Relaxed crystal structures

Hf2N (P-3m1), relaxed in r2SCAN:
{"group": "P-3m1", "cell": {"a": 3.224, "c": 5.165}, "sites": [["Hf", "2d", "1/3", "2/3", 0.2477], ["N", "1a", 0, 0, 0]]}

Nb2N (P-3m1), relaxed in r2SCAN:
{"group": "P-3m1", "cell": {"a": 3.126, "c": 4.853}, "sites": [["Nb", "2d", "1/3", "2/3", 0.2484], ["N", "1a", 0, 0, 0]]}

Nb2N (Pnnm), relaxed in r2SCAN:
{"group": "Pnnm", "cell": {"a": 4.916, "b": 5.42, "c": 3.031}, "sites": [["Nb", "4g", 0.2413, 0.3382, 0], ["N", "2a", 0, 0, 0]]}

Ta2N (P63/mmc), relaxed in r2SCAN:
{"group": "P6_3/mmc", "cell": {"a": 2.933, "c": 10.788}, "sites": [["Ta", "4f", "1/3", "2/3", 0.6162], ["N", "2c", "1/3", "2/3", 0.25]]}

Zr2N (P42/mnm), relaxed in PBEsol:
{"group": "P4_2/mnm", "cell": {"a": 5.368, "c": 3.274}, "sites": [["Zr", "4f", 0.2963, 0.2963, 0], ["N", "2a", 0, 0, 0]]}

Th2N (R-3m), relaxed in PBEsol:
{"group": "R-3m", "cell": {"a": 3.568, "c": 18.183}, "sites": [["Th", "6c", 0, 0, 0.2542], ["N", "3a", 0, 0, 0]]}

Nb2N (P4/mmm), relaxed in r2SCAN:
{"group": "P4/mmm", "cell": {"a": 3.036, "c": 4.427}, "sites": [["Nb", "1c", 0.5, 0.5, 0], ["Nb", "1b", 0, 0, 0.5], ["N", "1a", 0, 0, 0]]}

Zr2N (I41/amd), relaxed in PBEsol:
{"group": "I4_1/amd", "origin": 1, "cell": {"a": 4.491, "c": 9.519}, "sites": [["Zr", "8e", 0, 0, 0.2329], ["N", "4a", 0, 0, 0]]}

Nb2N (I41/amd), relaxed in PBEsol:
{"group": "I4_1/amd", "origin": 1, "cell": {"a": 4.375, "c": 8.19}, "sites": [["Nb", "8e", 0, 0, 0.26], ["N", "4a", 0, 0, 0]]}

Ta2N (Pnnm), relaxed in r2SCAN:
{"group": "Pnnm", "cell": {"a": 4.922, "b": 5.423, "c": 2.979}, "sites": [["Ta", "4g", 0.2363, 0.336, 0], ["N", "2a", 0, 0, 0]]}

Nb2N (Pbcn), relaxed in r2SCAN:
{"group": "Pbcn", "cell": {"a": 4.953, "b": 6.202, "c": 5.261}, "sites": [["Nb", "8d", 0.2467, 0.1247, 0.0837], ["N", "4c", 0, 0.3766, 0.25]]}
